Relaxed surfaces of ZnInRh2 (Fm-3m)

Miller indices refer to the conventional cell with roughly a = 6.2 Å. A slab's termination, or an adsorbate's site, needn't be the most stable one. Unless it was free, the lattice is the bulk crystal's, which may come from another functional.

A (110) slab (7 In, 14 Rh and 7 Zn atoms), relaxed in r2SCAN+rVV10:
28
Lattice="4.3674 0 0 0 6.1765 0 0 0 27.4423" pbc="T T F"
In 0 3.088 6.973
Zn 0 0 7.192
Rh 2.184 1.518 7.271
Rh 2.184 4.658 7.271
Rh 0 1.572 9.327
Zn 2.184 3.088 9.339
Rh 0 4.604 9.327
In 2.184 0 9.406
Zn 0 0 11.522
Rh 2.184 1.554 11.549
In 0 3.088 11.526
Rh 2.184 4.622 11.549
In 2.184 0 13.721
Rh 0 1.546 13.721
Zn 2.184 3.088 13.721
Rh 0 4.63 13.721
Zn 0 0 15.921
Rh 2.184 1.554 15.894
In 0 3.088 15.916
Rh 2.184 4.622 15.894
In 2.184 0 18.036
Rh 0 1.572 18.115
Zn 2.184 3.088 18.103
Rh 0 4.604 18.115
Zn 0 0 20.25
Rh 2.184 1.518 20.171
Rh 2.184 4.658 20.171
In 0 3.088 20.47

A (331) slab (16 In, 32 Rh and 16 Zn atoms), relaxed in r2SCAN+rVV10:
64
Lattice="8.7349 0 0 2.1837 9.5186 0 0 0 25.6759" pbc="T T F"
Zn 2.188 9.385 7.363
In 2.195 6.315 7.713
In 6.55 6.482 7.728
Rh 4.268 7.897 7.685
Rh 8.844 7.88 7.681
Rh 4.404 4.963 8.389
Rh 8.709 4.961 8.367
Zn 2.162 3.516 8.642
Zn 6.576 3.512 8.609
Rh 8.735 2 8.973
Rh 4.367 2.139 9.037
In 6.49 0.548 9.113
In 2.241 0.554 9.139
Rh 6.55 8.499 9.592
Rh 2.184 8.509 9.703
Zn 4.366 7.018 10.024
Zn 8.737 7.01 10.02
Rh 2.178 5.53 10.373
Rh 6.56 5.518 10.359
In 4.367 4.03 10.814
In 8.737 3.984 10.773
Rh 2.184 2.47 11.09
Rh 6.553 2.472 11.055
Zn 4.365 0.966 11.388
Zn 8.738 0.983 11.411
Rh 4.362 9.047 11.735
Rh 8.739 9.048 11.707
In 6.557 7.553 12.095
In 2.178 7.54 12.152
Rh 8.731 6.039 12.464
Rh 4.371 6.07 12.475
Zn 2.181 4.509 12.844
Zn 6.554 4.509 12.832
Rh 4.364 2.948 13.201
Rh 8.739 2.979 13.212
In 6.557 1.478 13.524
In 2.178 1.465 13.581
Rh 6.556 9.489 13.941
Rh 2.179 9.489 13.969
Zn 8.731 8.035 14.264
Zn 4.37 8.051 14.288
Rh 2.182 6.546 14.621
Rh 6.551 6.547 14.586
In 4.368 4.987 14.861
In 8.732 5.034 14.903
Rh 2.175 3.499 15.317
Rh 6.557 3.488 15.303
Zn 4.369 2 15.651
Zn 8.733 2.008 15.656
Rh 6.551 0.508 15.973
Rh 2.184 0.518 16.084
In 6.494 8.464 16.537
Rh 4.368 6.878 16.639
In 2.244 8.47 16.563
Rh 8.735 7.018 16.703
Zn 6.573 5.502 17.034
Zn 2.159 5.505 17.067
Rh 4.331 4.055 17.286
Rh 8.761 4.057 17.309
In 2.185 2.535 17.948
Rh 4.467 1.121 17.991
Rh 8.626 1.137 17.995
In 6.54 2.702 17.963
Zn 8.73 9.152 18.313

A (111) slab (8 In, 16 Rh and 8 Zn atoms), relaxed in r2SCAN+rVV10 with the first 14 atoms held:
32
Lattice="4.3674 0 0 0 7.5646 0 0 0 28.604" pbc="T T F"
Zn 0 2.522 11.628
Zn 2.184 6.304 11.628
Rh 2.184 1.261 12.519
Rh 0 5.043 12.519
In 0 0 13.411
In 2.184 3.782 13.411
Rh 0 2.522 14.302
Rh 2.184 6.304 14.302
Zn 2.184 1.261 15.194
Zn 0 5.043 15.194
Rh 0 0 16.085
Rh 2.184 3.782 16.085
In 0 2.522 16.977
In 2.184 6.304 16.977
Rh 0 4.976 7.408
Zn 2.184 3.793 8.096
Zn 0 7.474 8.169
Rh 0 2.567 8.943
Rh 2.184 6.274 8.918
In 2.184 1.247 9.701
In 0 5.061 9.936
Rh 0 0.049 10.745
Rh 2.184 3.73 10.764
Rh 2.184 1.244 17.895
Rh 0 5.068 17.889
Zn 2.184 3.766 18.681
Zn 0 0.028 18.799
Rh 0 2.548 19.623
Rh 2.184 6.304 19.608
In 2.184 1.182 20.638
In 0 5.185 20.715
Rh 2.184 3.766 21.121

A (211) slab (9 In, 18 Rh and 9 Zn atoms), relaxed in r2SCAN+rVV10:
36
Lattice="4.3674 0 0 0 10.698 0 0 0 24.4262" pbc="T T F"
In 0 1.8 7.064
Rh 0 4.465 7.349
Zn 0 7.097 7.303
Rh 0 9.846 7.32
In 2.184 8.868 8.3
Rh 2.184 0.918 8.415
Zn 2.184 3.552 8.397
Rh 2.184 6.196 8.417
Zn 0 0.014 9.684
Rh 0 2.674 9.673
Rh 0 8.038 9.713
In 0 5.367 9.765
In 2.184 1.773 10.925
Zn 2.184 7.132 10.946
Rh 2.184 9.778 10.912
Rh 2.184 4.448 10.986
Rh 0 0.881 12.171
Zn 0 3.566 12.213
In 0 8.915 12.213
Rh 0 6.251 12.255
Rh 2.184 2.684 13.441
Zn 2.184 0 13.48
In 2.184 5.359 13.501
Rh 2.184 8.052 13.514
In 0 1.765 14.661
Zn 0 7.118 14.742
Rh 0 9.792 14.714
Rh 0 4.458 14.753
Rh 2.184 0.936 16.009
Zn 2.184 3.58 16.029
Rh 2.184 6.214 16.011
In 2.184 8.962 16.126
Zn 0 0.035 17.123
Rh 0 2.667 17.077
Rh 0 7.984 17.106
In 0 5.332 17.362
